Relaxed point defects in Cu2BeSiTe4 (I-4)

Each is one defect in a periodic cell, named by the atoms that it adds and removes. Nearby atoms may have rearranged, and its site needn't be the most stable one. Unless it was free, the lattice is the bulk crystal's, which may come from another functional.

Te in place of one Be atom (Be5Cu12Si6Te25, charge +1, atomic moments summing to 0.7 μB), loosely relaxed in r2SCAN+rVV10:
48
Lattice="2.932 -8.796 -5.7439 2.932 8.796 -5.7439 8.796 -2.932 5.7439" pbc="T T T"
Cu 5.833 2.976 -8.554
Cu 5.752 -2.784 -8.547
Te 7.474 -1.506 -7.256
Te 4.438 -4.474 -7.217
Te 4.404 1.393 -7.214
Cu 2.956 -8.761 -5.759
Cu 8.915 -3.025 -5.765
Si 5.965 -0.087 -5.831
Cu 2.957 2.931 -5.794
Cu 3.007 -2.944 -5.722
Si 5.839 -5.855 -5.6
Te 4.152 4.869 -4.62
Te 7.439 1.424 -4.386
Te 13.125 -4.253 -4.259
Te 4.514 -1.49 -4.26
Te 10.302 -1.498 -4.262
Te 4.386 -7.357 -4.158
Te 7.328 -4.334 -4.231
Te 4.883 2.331 -3.454
Cu 3.012 0.134 -2.963
Be 5.887 -8.793 -2.866
Be 5.915 -2.916 -2.867
Be 11.704 -2.899 -2.851
Cu 8.818 -0.016 -2.876
Cu 8.812 -5.837 -2.845
Cu 8.771 5.757 -2.726
Te 1.421 -1.389 -1.622
Te 10.293 1.531 -1.553
Te 10.288 -10.207 -1.48
Te 7.309 -7.356 -1.48
Te 10.353 -4.367 -1.459
Te 4.458 -4.304 -1.5
Te 7.342 -1.518 -1.472
Te 7.249 4.162 -1.5
Te 4.297 1.146 -0.947
Si 3.009 -2.729 -0.14
Si 8.812 -8.78 0.016
Cu 5.917 -5.796 -0.038
Si 8.828 -2.96 0
Si 8.831 2.979 -0.009
Cu 6.117 -0.16 0.255
Te 10.241 -7.275 1.488
Te 7.387 -4.402 1.513
Te 10.166 -1.361 1.451
Te 4.406 -1.487 1.599
Te 7.474 1.493 1.577
Be 8.807 -5.855 2.841
Be 8.805 0.012 2.925

Te in place of one Si atom (Be6Cu12Si5Te25, charge +1, atomic moments summing to 0.7 μB), relaxed in r2SCAN+rVV10:
48
Lattice="2.932 -8.796 -5.7439 2.932 8.796 -5.7439 8.796 -2.932 5.7439" pbc="T T T"
Cu 5.844 -2.986 -8.704
Te 7.55 -1.608 -7.498
Te 4.195 1.59 -7.447
Te 4.363 -4.431 -7.228
Cu 8.793 -2.943 -5.775
Te 5.849 -0.048 -5.755
Si 11.696 -0.014 -5.777
Si 5.866 5.842 -5.751
Si 5.871 -5.853 -5.749
Cu 14.637 -2.921 -5.706
Te 4.461 -7.365 -4.267
Te 13.117 -4.356 -4.254
Te 7.283 -4.338 -4.264
Te 10.244 -1.485 -4.291
Te 4.459 4.307 -4.287
Te 7.437 1.669 -4.067
Te 4.24 -1.702 -3.995
Be 5.934 -8.793 -2.964
Cu 2.949 -5.828 -2.943
Cu 8.794 -5.836 -2.875
Be 11.652 -2.937 -2.939
Be 11.72 2.929 -2.864
Be 5.871 -3.004 -2.801
Cu 2.878 0.019 -2.785
Cu 8.816 0.001 -2.821
Be 5.865 2.979 -2.809
Te 10.312 -10.21 -1.483
Te 7.282 -7.37 -1.51
Te 10.323 -4.358 -1.477
Te 7.305 -1.534 -1.476
Te 4.45 1.525 -1.475
Te 10.312 1.515 -1.455
Te 7.332 4.375 -1.468
Te 4.432 -4.424 -1.445
Te 1.382 -1.524 -1.434
Cu 5.93 -5.862 0.039
Cu 11.711 -5.902 0.024
Si 8.829 -2.93 0.004
Cu 5.901 0.012 -0.018
Cu 11.7 -0.022 0.001
Si 8.79 2.92 0.009
Te 4.403 -1.45 1.436
Te 10.157 -7.301 1.467
Te 7.409 -4.407 1.505
Te 10.22 -1.425 1.513
Te 7.369 1.437 1.501
Cu 5.888 -2.916 2.87
Be 8.796 0.016 2.876

Cu in place of one Te atom (Be6Cu13Si6Te23, charge +1), relaxed in r2SCAN+rVV10:
48
Lattice="2.932 -8.796 -5.7439 2.932 8.796 -5.7439 8.796 -2.932 5.7439" pbc="T T T"
Cu 5.867 -2.967 -8.6
Be 8.772 -0.015 -8.596
Cu 5.846 2.934 -8.619
Te 7.35 -1.409 -7.254
Te 4.396 1.4 -7.277
Te 4.369 -4.474 -7.212
Cu 2.952 -2.93 -5.774
Cu 8.795 -2.943 -5.756
Cu 2.961 2.915 -5.771
Cu 14.613 -2.948 -5.747
Si 5.873 0.002 -5.727
Cu 8.805 2.917 -5.73
Si 5.873 5.835 -5.738
Si 5.675 -6.026 -5.604
Te 7.215 -4.392 -4.314
Te 4.439 -1.496 -4.26
Te 10.309 -1.495 -4.271
Te 4.448 4.338 -4.251
Cu 4.407 -7.408 -4.231
Te 13.175 -4.363 -4.21
Te 7.271 1.517 -4.234
Cu 8.775 -5.824 -2.92
Be 5.89 -2.93 -2.907
Be 11.72 -2.943 -2.882
Cu 2.961 0.023 -2.876
Cu 8.807 0.013 -2.883
Be 5.842 2.925 -2.825
Te 10.343 -10.189 -1.483
Te 7.274 -7.355 -1.537
Te 4.475 -4.373 -1.522
Te 10.303 -4.359 -1.508
Te 7.293 -1.497 -1.502
Te 10.334 1.518 -1.507
Te 7.311 4.371 -1.497
Te 1.469 -1.465 -1.446
Te 4.383 1.53 -1.421
Si 8.785 -8.788 -0.022
Si 8.804 -2.92 -0.03
Cu 5.881 0.022 -0.02
Si 8.827 2.938 -0.024
Te 10.248 -7.289 1.458
Te 7.391 -4.42 1.478
Te 4.325 -1.372 1.468
Te 10.232 -1.429 1.469
Te 7.393 1.462 1.477
Be 8.831 0.031 2.843
Be 8.823 -5.822 2.894
Cu 5.876 -2.89 2.857

Cu in place of one Te atom (Be6Cu13Si6Te23, charge -1), loosely relaxed in r2SCAN+rVV10:
48
Lattice="2.932 -8.796 -5.7439 2.932 8.796 -5.7439 8.796 -2.932 5.7439" pbc="T T T"
Cu 5.876 -2.869 -8.692
Cu 5.992 2.655 -8.655
Be 8.461 0.037 -8.564
Te 4.357 -4.355 -7.345
Te 4.355 1.368 -7.205
Te 7.341 -1.502 -7.141
Si 5.666 -5.97 -5.804
Cu 2.938 -2.963 -5.74
Cu 8.816 -2.989 -5.687
Si 5.845 -0.049 -5.708
Cu 2.955 2.931 -5.733
Cu 3.049 -8.651 -5.627
Cu 4.705 -7.342 -4.283
Te 7.209 -4.43 -4.329
Te 13.164 -4.275 -4.286
Te 7.293 1.495 -4.268
Te 4.478 4.39 -4.274
Te 4.42 -1.528 -4.223
Te 10.311 -1.511 -4.234
Cu 8.723 -5.877 -2.901
Be 5.887 -2.99 -2.916
Cu 2.95 0.038 -2.883
Cu 8.788 -0.009 -2.851
Be 5.896 2.949 -2.895
Be 11.702 -2.966 -2.847
Te 4.44 -4.417 -1.551
Te 7.223 -7.433 -1.544
Te 10.262 -4.402 -1.487
Te 7.25 -1.526 -1.479
Te 10.329 1.522 -1.495
Te 4.459 1.581 -1.543
Te 7.33 4.396 -1.51
Te 10.374 -10.168 -1.444
Te 1.461 -1.433 -1.416
Si 8.786 -8.779 0
Cu 5.891 -5.877 -0.011
Si 2.986 -2.928 -0.022
Si 8.792 -2.927 -0.016
Cu 5.811 0.015 -0.023
Si 8.824 2.968 -0.009
Te 7.351 1.458 1.446
Te 10.316 -7.395 1.527
Te 7.387 -4.428 1.5
Te 10.195 -1.408 1.485
Te 4.24 -1.314 1.521
Be 8.783 0.08 2.847
Be 8.869 -5.843 2.902
Cu 5.881 -2.825 2.857

Cu in place of one Te atom (Be6Cu13Si6Te23, charge -3), loosely relaxed in r2SCAN+rVV10:
48
Lattice="2.932 -8.796 -5.7439 2.932 8.796 -5.7439 8.796 -2.932 5.7439" pbc="T T T"
Be 8.151 -0.069 -9.005
Cu 5.645 2.624 -8.762
Cu 5.834 -2.912 -8.652
Te 4.399 -4.417 -7.233
Te 7.33 -1.45 -7.203
Te 4.262 1.341 -7.132
Cu 9.027 -2.798 -5.857
Cu 2.96 -2.944 -5.71
Si 5.841 -0.049 -5.693
Cu 2.919 2.978 -5.674
Si 5.857 -5.868 -5.61
Cu 3.547 -8.392 -4.91
Te 7.53 -4.235 -4.461
Te 13.172 -4.26 -4.27
Te 10.381 -1.401 -4.255
Te 7.288 1.516 -4.262
Te 4.493 4.426 -4.291
Te 4.452 -1.554 -4.152
Cu 4.916 -6.789 -3.791
Be 6.001 -3.108 -2.998
Cu 8.714 -5.879 -2.904
Be 11.673 -2.968 -2.865
Be 5.852 2.961 -2.9
Cu 2.93 -0.006 -2.774
Cu 8.762 -0.015 -2.83
Te 4.68 -4.868 -1.95
Te 7.062 -7.433 -1.731
Te 10.268 -4.416 -1.478
Te 7.232 -1.569 -1.46
Te 10.301 1.538 -1.466
Te 4.47 1.585 -1.479
Te 7.399 4.354 -1.549
Te 1.328 -1.312 -1.258
Te 10.537 -10.27 -1.24
Si 3.065 -2.987 -0.254
Si 8.82 -8.673 -0.128
Cu 5.958 -5.923 0
Si 8.806 -2.937 0
Cu 5.799 -0.012 0.041
Si 8.806 2.942 0.069
Te 7.329 -4.373 1.495
Te 4.183 -1.366 1.515
Te 10.225 -1.439 1.515
Te 7.37 1.382 1.54
Te 10.224 -7.233 1.577
Cu 5.933 -2.715 2.929
Be 8.811 -5.713 2.98
Be 8.821 -0.024 2.968

Cu in place of one Te atom (Be6Cu13Si6Te23, charge -2, atomic moments summing to 0.6 μB), loosely relaxed in r2SCAN+rVV10:
48
Lattice="2.932 -8.796 -5.7439 2.932 8.796 -5.7439 8.796 -2.932 5.7439" pbc="T T T"
Be 8.166 -0.081 -9.018
Cu 5.62 2.653 -8.786
Cu 5.843 -2.909 -8.648
Te 4.415 -4.419 -7.221
Te 7.344 -1.446 -7.206
Te 4.264 1.358 -7.147
Cu 9.006 -2.815 -5.849
Cu 2.983 -2.92 -5.725
Si 5.851 -0.03 -5.716
Cu 2.904 2.956 -5.672
Si 5.878 -5.833 -5.581
Cu 3.509 -8.446 -4.895
Te 7.529 -4.227 -4.402
Te 13.178 -4.278 -4.274
Te 10.358 -1.409 -4.259
Te 7.287 1.519 -4.269
Te 4.473 4.382 -4.26
Te 4.463 -1.518 -4.175
Cu 4.859 -6.792 -3.82
Be 5.989 -3.049 -2.987
Cu 8.747 -5.875 -2.88
Be 11.691 -2.957 -2.879
Be 5.858 2.938 -2.869
Cu 2.947 -0.001 -2.767
Cu 8.768 0.001 -2.833
Te 4.573 -4.735 -1.923
Te 7.15 -7.457 -1.679
Te 10.288 -4.39 -1.481
Te 7.251 -1.549 -1.46
Te 10.313 1.53 -1.469
Te 7.391 4.355 -1.544
Te 4.463 1.577 -1.436
Te 10.469 -10.23 -1.287
Te 1.395 -1.398 -1.286
Si 8.793 -8.704 -0.095
Cu 5.902 -5.908 -0.065
Si 3.04 -3.034 -0.146
Si 8.809 -2.934 0
Cu 5.833 -0.015 0.045
Si 8.814 2.941 0.048
Te 10.216 -7.239 1.497
Te 7.335 -4.404 1.467
Te 4.213 -1.377 1.512
Te 10.22 -1.449 1.536
Te 7.39 1.402 1.533
Cu 5.938 -2.766 2.903
Be 8.811 -5.748 2.954
Be 8.825 -0.002 2.956

Cu in place of one Te atom (Be6Cu13Si6Te23, charge -4, atomic moments summing to 0.6 μB), relaxed in r2SCAN+rVV10:
48
Lattice="2.932 -8.796 -5.7439 2.932 8.796 -5.7439 8.796 -2.932 5.7439" pbc="T T T"
Be 8.203 -0.043 -9.004
Cu 5.67 2.351 -8.993
Cu 5.793 -2.908 -8.641
Te 4.393 -4.425 -7.199
Te 7.321 -1.437 -7.231
Te 4.266 1.364 -7.147
Cu 9.021 -2.769 -5.858
Cu 2.946 -2.963 -5.656
Si 5.843 -0.029 -5.712
Cu 2.909 2.97 -5.674
Si 5.87 -5.887 -5.587
Cu 3.527 -8.282 -4.916
Te 7.531 -4.212 -4.463
Te 13.146 -4.258 -4.273
Te 7.307 1.53 -4.284
Te 4.46 4.418 -4.253
Te 4.473 -1.536 -4.163
Te 10.396 -1.401 -4.244
Cu 5.014 -6.781 -3.749
Be 5.987 -3.115 -2.994
Cu 8.722 -5.865 -2.92
Be 5.862 2.955 -2.905
Be 11.65 -2.973 -2.843
Cu 2.942 -0.011 -2.765
Cu 8.768 -0.011 -2.833
Te 4.559 -4.804 -2.002
Te 6.934 -7.388 -1.905
Te 7.235 -1.572 -1.463
Te 10.297 1.547 -1.454
Te 4.497 1.577 -1.485
Te 7.393 4.361 -1.541
Te 10.269 -4.441 -1.446
Te 10.512 -10.235 -1.227
Te 1.364 -1.311 -1.214
Si 3.087 -3.008 -0.185
Si 8.794 -8.557 -0.113
Cu 5.915 -5.885 -0.093
Si 8.8 -2.947 0.008
Cu 5.801 -0.032 0.048
Si 8.79 2.938 0.08
Te 7.346 -4.426 1.471
Te 10.222 -1.449 1.527
Te 7.37 1.371 1.546
Te 4.214 -1.378 1.566
Te 10.284 -7.256 1.692
Cu 5.986 -2.762 2.94
Be 8.858 -5.729 3.007
Be 8.817 -0.03 2.99

Cu in place of one Si atom (Be6Cu13Si5Te24, charge -3), relaxed in r2SCAN+rVV10:
48
Lattice="2.932 -8.796 -5.7439 2.932 8.796 -5.7439 8.796 -2.932 5.7439" pbc="T T T"
Cu 5.845 -0.009 -11.431
Cu 5.925 -2.929 -8.637
Be 8.794 -0.1 -8.612
Cu 5.786 2.92 -8.63
Te 7.373 -1.396 -7.264
Te 4.377 -4.432 -7.244
Te 4.356 1.377 -7.243
Si 5.87 -5.883 -5.756
Cu 8.75 -2.905 -5.782
Cu 2.977 2.882 -5.778
Cu 2.964 -2.914 -5.725
Cu 5.867 -0.024 -5.75
Si 11.684 0.005 -5.731
Cu 8.773 2.892 -5.674
Si 5.876 5.816 -5.75
Te 7.26 -4.347 -4.262
Te 10.24 -1.488 -4.27
Te 4.47 4.32 -4.264
Te 4.456 -7.364 -4.228
Te 13.116 -4.355 -4.199
Te 4.459 -1.509 -4.245
Te 7.25 1.472 -4.245
Cu 8.789 -5.843 -2.874
Be 5.759 -2.939 -2.89
Be 11.711 -2.818 -2.863
Cu 2.933 -0.051 -2.862
Cu 8.787 0.058 -2.852
Be 5.964 2.915 -2.904
Be 11.732 2.921 -2.857
Te 10.305 -10.208 -1.468
Te 7.274 -7.38 -1.501
Te 4.429 -4.419 -1.478
Te 10.317 -4.334 -1.491
Te 7.3 -1.538 -1.515
Te 4.45 1.518 -1.523
Te 7.283 4.376 -1.456
Te 1.41 -1.521 -1.438
Te 10.328 1.51 -1.445
Si 8.802 -2.931 0.002
Cu 5.891 0.003 -0.032
Si 8.818 2.963 -0.018
Te 10.198 -7.267 1.447
Te 4.387 -1.442 1.441
Te 7.387 -4.449 1.493
Te 10.231 -1.425 1.5
Te 7.387 1.443 1.477
Cu 5.874 -2.938 2.876
Be 8.809 0.003 2.871

Cu in place of one Si atom (Be6Cu13Si5Te24, charge -2, atomic moments summing to 0.8 μB), relaxed in r2SCAN+rVV10:
48
Lattice="2.932 -8.796 -5.7439 2.932 8.796 -5.7439 8.796 -2.932 5.7439" pbc="T T T"
Cu 5.848 -0.008 -11.436
Cu 5.906 -2.948 -8.655
Be 8.786 -0.074 -8.617
Cu 5.794 2.928 -8.644
Te 7.339 -1.397 -7.29
Te 4.386 1.375 -7.262
Te 4.372 -4.433 -7.239
Si 5.877 -5.878 -5.761
Cu 8.734 -2.882 -5.781
Cu 2.992 2.874 -5.772
Cu 2.959 -2.917 -5.725
Cu 5.874 -0.022 -5.728
Si 11.696 0.005 -5.74
Cu 8.78 2.902 -5.691
Si 5.875 5.828 -5.746
Te 7.261 -4.339 -4.263
Te 10.251 -1.482 -4.266
Te 4.478 4.315 -4.259
Te 4.455 -7.355 -4.243
Te 13.118 -4.363 -4.217
Te 4.455 -1.515 -4.247
Te 7.262 1.497 -4.248
Cu 8.788 -5.841 -2.882
Be 5.762 -2.941 -2.872
Be 11.716 -2.851 -2.856
Cu 2.93 -0.055 -2.858
Cu 8.786 0.052 -2.852
Be 5.96 2.919 -2.872
Be 11.733 2.921 -2.851
Te 10.31 -10.214 -1.472
Te 7.276 -7.374 -1.502
Te 4.424 -4.414 -1.477
Te 10.313 -4.343 -1.489
Te 7.297 -1.536 -1.512
Te 4.451 1.51 -1.519
Te 7.285 4.392 -1.45
Te 1.409 -1.52 -1.439
Te 10.328 1.499 -1.449
Si 8.802 -2.934 0.004
Cu 5.885 -0.005 -0.025
Si 8.805 2.95 -0.005
Te 10.197 -7.266 1.451
Te 7.387 -4.449 1.494
Te 4.379 -1.438 1.458
Te 10.235 -1.433 1.497
Te 7.381 1.434 1.482
Cu 5.877 -2.937 2.873
Be 8.812 0.001 2.875

Be in place of one Te atom (Be7Cu12Si6Te23, charge +2), loosely relaxed in r2SCAN+rVV10:
48
Lattice="2.932 -8.796 -5.7439 2.932 8.796 -5.7439 8.796 -2.932 5.7439" pbc="T T T"
Cu 5.849 0.044 -11.423
Cu 5.891 2.829 -8.666
Cu 5.876 -2.955 -8.619
Be 8.717 -0.049 -8.555
Te 4.346 -4.429 -7.253
Te 4.391 1.385 -7.261
Te 7.345 -1.457 -7.204
Cu 2.965 2.912 -5.777
Si 5.691 -5.966 -5.679
Cu 8.807 -2.967 -5.727
Si 5.877 -0.01 -5.708
Cu 8.809 2.916 -5.734
Si 5.882 5.839 -5.732
Be 4.397 -7.332 -4.298
Te 7.209 -4.388 -4.302
Te 4.423 -1.502 -4.253
Te 10.313 -1.494 -4.263
Te 4.45 4.335 -4.255
Te 13.176 -4.357 -4.209
Te 7.283 1.516 -4.235
Cu 8.756 -5.843 -2.926
Be 11.718 -2.954 -2.869
Be 5.882 -2.934 -2.899
Cu 2.955 0.026 -2.877
Cu 8.809 0.011 -2.881
Be 5.862 2.929 -2.834
Te 10.365 -10.184 -1.478
Te 7.255 -7.37 -1.541
Te 4.462 -4.4 -1.533
Te 10.282 -4.372 -1.515
Te 7.281 -1.488 -1.5
Te 10.341 1.517 -1.508
Te 7.315 4.379 -1.496
Te 1.464 -1.434 -1.413
Te 4.392 1.536 -1.445
Si 8.79 -8.788 -0.016
Cu 11.731 -5.861 -0.03
Si 8.798 -2.918 -0.037
Cu 5.86 0.018 -0.017
Si 8.833 2.94 -0.027
Te 10.274 -7.311 1.473
Te 7.395 -4.422 1.476
Te 4.314 -1.358 1.491
Te 10.236 -1.435 1.46
Te 7.383 1.469 1.461
Be 8.833 0.038 2.819
Be 8.838 -5.811 2.91
Cu 5.889 -2.89 2.862

Be in place of one Te atom (Be7Cu12Si6Te23, charge -2), loosely relaxed in r2SCAN+rVV10:
48
Lattice="2.932 -8.796 -5.7439 2.932 8.796 -5.7439 8.796 -2.932 5.7439" pbc="T T T"
Cu 6.055 0.234 -11.054
Cu 6.614 1.534 -8.843
Cu 5.848 -2.94 -8.616
Be 8.457 0.25 -8.361
Te 4.421 1.38 -7.294
Te 4.397 -4.477 -7.184
Te 7.312 -1.456 -7.135
Cu 2.978 2.975 -5.809
Si 5.872 -6.058 -5.739
Cu 8.845 -2.928 -5.718
Si 5.785 -0.052 -5.675
Be 5.066 -7.754 -4.626
Te 4.47 4.458 -4.352
Te 7.331 -4.429 -4.348
Te 7.269 1.507 -4.281
Te 13.115 -4.341 -4.235
Te 4.388 -1.573 -4.177
Te 10.304 -1.484 -4.214
Be 5.882 3.027 -2.988
Be 5.827 -3.182 -2.922
Cu 8.766 -5.902 -2.848
Be 11.678 -2.964 -2.827
Cu 2.894 0.01 -2.846
Cu 8.709 -0.023 -2.838
Te 4.351 -4.768 -1.818
Te 4.524 1.587 -1.643
Te 7.318 4.449 -1.562
Te 7.173 -1.598 -1.505
Te 10.238 1.554 -1.494
Te 7.263 -7.366 -1.394
Te 10.275 -4.398 -1.433
Te 1.295 -1.372 -1.399
Te 10.385 -10.171 -1.333
Si 3.045 -2.901 -0.198
Cu 5.824 0.046 -0.05
Cu 5.814 -5.779 -0.003
Si 8.758 -2.911 -0.011
Si 8.749 2.977 0.007
Si 8.822 -8.702 0.1
Cu 11.686 -5.958 0.073
Te 10.231 -1.398 1.436
Te 7.22 -4.259 1.5
Te 4.027 -1.016 1.485
Te 7.357 1.416 1.486
Te 10.163 -7.249 1.683
Be 8.683 -5.716 2.884
Cu 5.779 -2.561 2.859
Be 8.826 0.015 2.905

Be in place of one Te atom (Be7Cu12Si6Te23, charge -4), relaxed in r2SCAN+rVV10:
48
Lattice="2.932 -8.796 -5.7439 2.932 8.796 -5.7439 8.796 -2.932 5.7439" pbc="T T T"
Cu 5.766 2.304 -9.074
Be 8.253 -0.01 -9.037
Cu 5.775 -2.946 -8.62
Te 7.301 -1.412 -7.286
Te 4.374 -4.458 -7.163
Te 4.275 1.359 -7.215
Cu 8.996 -2.754 -5.919
Si 5.824 -0.031 -5.746
Cu 2.913 2.927 -5.688
Si 5.853 -5.886 -5.563
Cu 2.898 -2.984 -5.647
Cu 3.65 -8.237 -4.928
Te 7.493 -4.186 -4.511
Te 13.12 -4.312 -4.26
Te 7.28 1.547 -4.332
Te 4.449 -1.53 -4.194
Te 10.357 -1.425 -4.248
Te 4.432 4.39 -4.236
Be 4.963 -6.773 -3.825
Cu 8.693 -5.853 -3.012
Be 5.945 -3.124 -3.033
Be 11.615 -2.997 -2.858
Cu 8.715 -0.014 -2.871
Be 5.826 2.926 -2.895
Cu 2.899 -0.044 -2.765
Te 6.833 -7.35 -2.089
Te 4.452 -4.801 -2.114
Te 7.378 4.339 -1.555
Te 10.226 -4.473 -1.464
Te 7.2 -1.594 -1.483
Te 4.454 1.541 -1.468
Te 10.278 1.507 -1.465
Te 10.477 -10.221 -1.2
Te 1.397 -1.394 -1.19
Cu 5.853 -5.878 -0.208
Si 8.725 -8.529 -0.109
Si 3.152 -3.064 -0.109
Si 8.764 -2.972 -0.005
Cu 5.781 -0.062 0.05
Si 8.779 2.912 0.058
Te 7.31 -4.472 1.431
Te 10.194 -1.478 1.516
Te 7.367 1.352 1.531
Te 4.22 -1.391 1.604
Te 10.255 -7.318 1.686
Be 8.852 -5.773 2.999
Cu 6.002 -2.793 2.952
Be 8.799 -0.058 3.002

Be in place of one Te atom (Be7Cu12Si6Te23, charge +1, atomic moments summing to 0.7 μB), relaxed in r2SCAN+rVV10:
48
Lattice="2.932 -8.796 -5.7439 2.932 8.796 -5.7439 8.796 -2.932 5.7439" pbc="T T T"
Cu 5.901 0.104 -11.319
Cu 5.939 2.67 -8.747
Cu 5.878 -2.919 -8.646
Be 8.604 0.005 -8.592
Te 4.37 -4.408 -7.277
Te 7.337 -1.452 -7.19
Te 4.363 1.377 -7.229
Cu 2.943 -2.946 -5.755
Si 11.708 0.006 -5.753
Si 5.763 -5.927 -5.742
Cu 8.814 -2.952 -5.735
Si 5.855 -0.017 -5.703
Cu 2.954 2.921 -5.746
Be 4.508 -7.244 -4.436
Te 7.246 -4.381 -4.307
Te 4.457 4.355 -4.259
Te 13.142 -4.347 -4.223
Te 4.427 -1.517 -4.235
Te 10.302 -1.499 -4.25
Te 7.292 1.507 -4.25
Cu 8.76 -5.849 -2.908
Be 5.878 -2.964 -2.898
Be 11.697 -2.955 -2.851
Cu 2.95 0.02 -2.873
Cu 8.792 -0.001 -2.858
Be 5.88 2.939 -2.867
Te 7.249 -7.384 -1.551
Te 4.428 -4.431 -1.571
Te 10.277 -4.383 -1.486
Te 7.266 -1.515 -1.482
Te 4.438 1.544 -1.494
Te 10.331 1.515 -1.496
Te 7.319 4.38 -1.5
Te 10.373 -10.19 -1.441
Te 1.452 -1.416 -1.386
Cu 5.876 -5.869 -0.01
Si 2.955 -2.958 -0.009
Si 8.791 -2.928 -0.014
Cu 5.85 0.017 -0.012
Si 8.817 2.938 -0.016
Te 10.291 -7.354 1.488
Te 7.385 -4.433 1.492
Te 10.221 -1.43 1.48
Te 4.279 -1.34 1.494
Te 7.374 1.452 1.473
Be 8.821 0.039 2.848
Be 8.845 -5.819 2.927
Cu 5.883 -2.865 2.869

Be in place of one Te atom (Be7Cu12Si6Te23, charge -1, atomic moments summing to 0.5 μB), loosely relaxed in r2SCAN+rVV10:
48
Lattice="2.932 -8.796 -5.7439 2.932 8.796 -5.7439 8.796 -2.932 5.7439" pbc="T T T"
Cu 6.423 0.462 -8.861
Cu 5.831 -2.847 -8.613
Be 8.603 0.093 -8.597
Te 4.474 1.417 -7.311
Te 4.368 -4.401 -7.225
Te 7.349 -1.448 -7.115
Cu 2.975 2.992 -5.782
Si 5.78 -5.941 -5.707
Cu 8.849 -2.988 -5.659
Si 5.801 -0.013 -5.676
Cu 3.028 -8.627 -5.524
Be 4.744 -7.501 -4.596
Te 7.228 -4.349 -4.266
Te 13.085 -4.313 -4.272
Te 7.262 1.542 -4.264
Te 4.44 4.457 -4.275
Te 4.386 -1.495 -4.19
Te 10.309 -1.462 -4.242
Cu 8.744 -5.841 -2.875
Cu 8.786 0.048 -2.879
Be 5.857 3.001 -2.911
Be 5.832 -2.944 -2.84
Be 11.682 -2.918 -2.827
Cu 2.919 0.078 -2.849
Te 4.322 -4.354 -1.561
Te 7.217 -7.355 -1.509
Te 10.27 -4.356 -1.459
Te 7.272 -1.48 -1.498
Te 4.464 1.606 -1.517
Te 10.301 1.572 -1.509
Te 7.305 4.403 -1.516
Te 10.341 -10.145 -1.409
Te 1.386 -1.379 -1.414
Si 8.79 -8.687 0.035
Cu 11.697 -5.888 0.048
Cu 5.807 -5.788 -0.038
Si 2.955 -2.864 -0.042
Si 8.779 -2.891 -0.01
Cu 5.839 0.033 -0.023
Si 8.757 2.936 -0.006
Te 7.332 -4.361 1.485
Te 10.228 -1.373 1.451
Te 4.258 -1.291 1.509
Te 7.338 1.444 1.497
Te 10.253 -7.331 1.603
Be 8.815 -5.78 2.854
Cu 5.866 -2.79 2.883
Be 8.809 0.054 2.887

Be in place of one Te atom (Be7Cu12Si6Te23, charge -3, atomic moments summing to 0.6 μB), loosely relaxed in r2SCAN+rVV10:
48
Lattice="2.932 -8.796 -5.7439 2.932 8.796 -5.7439 8.796 -2.932 5.7439" pbc="T T T"
Be 8.248 -0.011 -9.001
Cu 5.795 2.341 -9.028
Cu 5.788 -2.952 -8.643
Te 7.298 -1.428 -7.281
Te 4.377 -4.458 -7.197
Te 4.279 1.348 -7.217
Cu 8.982 -2.77 -5.908
Cu 2.91 -2.978 -5.684
Si 5.819 -0.042 -5.738
Cu 2.918 2.924 -5.703
Si 5.868 -5.863 -5.597
Cu 3.67 -8.221 -4.913
Te 7.477 -4.184 -4.489
Te 13.119 -4.32 -4.27
Te 10.362 -1.428 -4.271
Te 7.268 1.507 -4.284
Te 4.456 4.385 -4.274
Te 4.429 -1.537 -4.195
Be 4.981 -6.753 -3.828
Cu 8.69 -5.854 -3.003
Be 5.931 -3.104 -3.008
Be 11.625 -3.002 -2.868
Cu 8.746 -0.034 -2.853
Be 5.832 2.931 -2.888
Cu 2.894 -0.031 -2.784
Te 6.836 -7.317 -2.013
Te 4.466 -4.777 -1.986
Te 7.373 4.342 -1.551
Te 10.226 -4.464 -1.478
Te 7.21 -1.592 -1.479
Te 4.439 1.543 -1.466
Te 10.281 1.509 -1.464
Te 10.513 -10.263 -1.214
Te 1.358 -1.355 -1.216
Si 3.063 -3.015 -0.159
Si 8.757 -8.609 -0.148
Cu 5.829 -5.893 -0.109
Si 8.769 -2.976 -0.008
Cu 5.791 -0.055 0.038
Si 8.774 2.91 0.055
Te 7.318 -4.467 1.449
Te 10.196 -1.469 1.497
Te 7.357 1.356 1.531
Te 10.248 -7.324 1.622
Te 4.22 -1.404 1.564
Cu 5.996 -2.798 2.944
Be 8.831 -5.781 2.98
Be 8.801 -0.062 2.979

Be in place of one Si atom (Be7Cu12Si5Te24, charge -2), relaxed in r2SCAN+rVV10:
48
Lattice="2.932 -8.796 -5.7439 2.932 8.796 -5.7439 8.796 -2.932 5.7439" pbc="T T T"
Cu 5.857 -0.022 -11.456
Cu 5.925 -2.918 -8.592
Be 8.761 -0.068 -8.579
Cu 5.827 2.905 -8.586
Te 4.371 -4.444 -7.237
Te 7.325 -1.356 -7.17
Te 4.407 1.352 -7.166
Si 5.868 -5.884 -5.752
Cu 8.778 -2.901 -5.762
Be 5.864 -0.008 -5.756
Cu 2.956 2.903 -5.77
Cu 2.964 -2.916 -5.719
Si 11.711 0.006 -5.732
Cu 8.767 2.899 -5.708
Si 5.866 5.843 -5.749
Te 7.27 -4.356 -4.263
Te 4.516 -1.458 -4.319
Te 7.21 1.441 -4.315
Te 4.452 4.347 -4.26
Te 4.446 -7.37 -4.237
Te 13.136 -4.369 -4.209
Te 10.299 -1.499 -4.249
Cu 8.79 -5.854 -2.874
Be 5.795 -2.911 -2.917
Cu 2.953 -0.039 -2.914
Cu 8.775 0.037 -2.897
Be 5.922 2.892 -2.926
Be 11.729 2.922 -2.867
Cu 8.79 5.857 -2.869
Be 11.754 -2.86 -2.829
Te 10.301 -10.219 -1.474
Te 7.283 -7.383 -1.493
Te 4.438 -4.366 -1.489
Te 10.309 -4.346 -1.486
Te 1.429 -1.512 -1.48
Te 7.291 -1.525 -1.513
Te 4.439 1.506 -1.517
Te 10.301 1.508 -1.477
Te 7.272 4.349 -1.477
Si 8.788 -2.936 -0.008
Cu 5.873 -0.003 -0.015
Si 8.807 2.95 -0.01
Te 10.222 -7.288 1.484
Te 7.373 -4.448 1.488
Te 4.353 -1.427 1.477
Te 10.211 -1.43 1.489
Te 7.381 1.434 1.483
Be 8.8 -0.004 2.873
